Relaxed structures: Cmcm ScGe(010) on Pm-3m LaZn(110)

4 cells of ScGe(010) on 3 of LaZn(110), with [001] along [001]; the film is strained by −0.6% and −1.1% in the plane and +0.4% along its normal. The learned potential PET-MAD placed the film on the substrate, for up to three pairs of terminations. DFT then relaxed up to 6 Å on each side of the interface, with the rest of the substrate held and the rest of the film rigid, and the same atoms of each slab alone.

The interface (24 Ge, 15 La, 24 Sc and 15 Zn atoms), relaxed in r2SCAN+rVV10:
78
Lattice="3.7364 0 0 0 15.8522 0 0 0 40.32" pbc="T T F"
La 3.735 5.269 7.196
La 3.735 10.554 7.196
La 3.735 15.838 7.196
Zn 1.872 2.626 7.328
Zn 1.872 7.91 7.328
Zn 1.872 13.194 7.328
Zn 1.873 0.005 9.705
Zn 1.873 5.289 9.705
Zn 1.873 10.573 9.705
La 0.002 2.642 9.878
La 0.002 7.926 9.878
La 0.002 13.21 9.878
La 0 0 12.431
Zn 1.868 2.642 12.431
La 0 5.284 12.431
Zn 1.868 7.926 12.431
La 0 10.568 12.431
Zn 1.868 13.21 12.431
La 3.71 2.605 14.915
La 3.733 13.182 14.916
Zn 1.868 5.224 15.17
La 0.008 7.913 15.165
Zn 1.875 10.53 15.217
Zn 1.87 15.804 15.197
Zn 1.872 2.554 17.508
Zn 1.881 13.476 17.5
Zn 1.882 8.037 17.634
La 0.023 0.082 17.808
La 0.01 5.08 17.86
La 0.018 10.946 17.871
Ge 0.016 8.025 19.234
Sc 1.891 2.229 20.406
Sc 1.89 13.803 20.405
Sc 1.887 6.382 20.573
Sc 1.887 9.655 20.583
Ge 0.023 0.089 20.887
Ge 0.021 4.284 20.93
Ge 0.021 11.75 20.936
Ge 1.891 0.091 22.698
Ge 1.889 4.116 22.736
Ge 1.889 11.918 22.739
Ge 1.889 8.014 22.783
Sc 0.022 2.111 23.192
Sc 0.022 13.924 23.193
Sc 0.021 6.119 23.315
Sc 0.021 9.911 23.316
Sc 1.889 0.09 25.515
Sc 1.889 4.054 25.515
Sc 1.889 8.017 25.515
Sc 1.889 11.979 25.515
Ge 0.021 2.072 25.996
Ge 0.021 6.035 25.996
Ge 0.021 9.998 25.996
Ge 0.021 13.961 25.996
Ge 1.889 2.072 27.807
Ge 1.889 6.035 27.807
Ge 1.889 9.998 27.807
Ge 1.889 13.961 27.807
Sc 0.021 0.09 28.288
Sc 0.021 4.054 28.288
Sc 0.021 8.017 28.288
Sc 0.021 11.98 28.288
Sc 1.883 2.072 30.556
Sc 1.883 6.035 30.556
Sc 1.883 9.998 30.556
Sc 1.883 13.961 30.556
Ge 0.014 0.091 31.033
Ge 0.014 4.054 31.033
Ge 0.014 8.017 31.033
Ge 0.014 11.98 31.033
Ge 1.881 0.095 32.934
Ge 1.881 4.058 32.934
Ge 1.881 8.021 32.934
Ge 1.881 11.984 32.934
Sc 0.013 2.076 33.189
Sc 0.013 6.039 33.189
Sc 0.013 10.002 33.189
Sc 0.013 13.965 33.189

The strained slab of Cmcm ScGe(010) alone (24 Ge and 24 Sc atoms), relaxed in r2SCAN+rVV10:
48
Lattice="3.7364 0 0 0 15.8522 0 0 0 25.6" pbc="T T F"
Sc 1.901 2.076 6.505
Sc 1.901 6.04 6.505
Sc 1.901 10.002 6.505
Sc 1.901 13.966 6.505
Ge 0.033 0.095 6.739
Ge 0.033 4.058 6.739
Ge 0.033 8.021 6.739
Ge 0.033 11.984 6.739
Ge 1.901 0.093 8.675
Ge 1.901 4.056 8.675
Ge 1.901 8.02 8.675
Ge 1.901 11.983 8.675
Sc 0.033 2.075 9.142
Sc 0.033 6.038 9.142
Sc 0.033 10.001 9.142
Sc 0.033 13.964 9.142
Sc 1.903 0.094 11.414
Sc 1.903 4.057 11.414
Sc 1.903 8.02 11.414
Sc 1.903 11.983 11.414
Ge 0.035 2.075 11.894
Ge 0.035 6.038 11.894
Ge 0.035 10.001 11.894
Ge 0.035 13.964 11.894
Ge 1.903 2.075 13.706
Ge 1.903 6.038 13.706
Ge 1.903 10.001 13.706
Ge 1.903 13.964 13.706
Sc 0.035 0.094 14.186
Sc 0.035 4.057 14.186
Sc 0.035 8.02 14.186
Sc 0.035 11.983 14.186
Sc 1.897 2.075 16.454
Sc 1.897 6.038 16.454
Sc 1.897 10.002 16.454
Sc 1.897 13.964 16.454
Ge 0.028 0.094 16.932
Ge 0.028 4.057 16.932
Ge 0.028 8.02 16.932
Ge 0.028 11.983 16.932
Ge 1.895 0.098 18.833
Ge 1.895 4.061 18.833
Ge 1.895 8.024 18.833
Ge 1.895 11.987 18.833
Sc 0.028 2.08 19.087
Sc 0.028 6.043 19.087
Sc 0.028 10.006 19.087
Sc 0.028 13.969 19.087
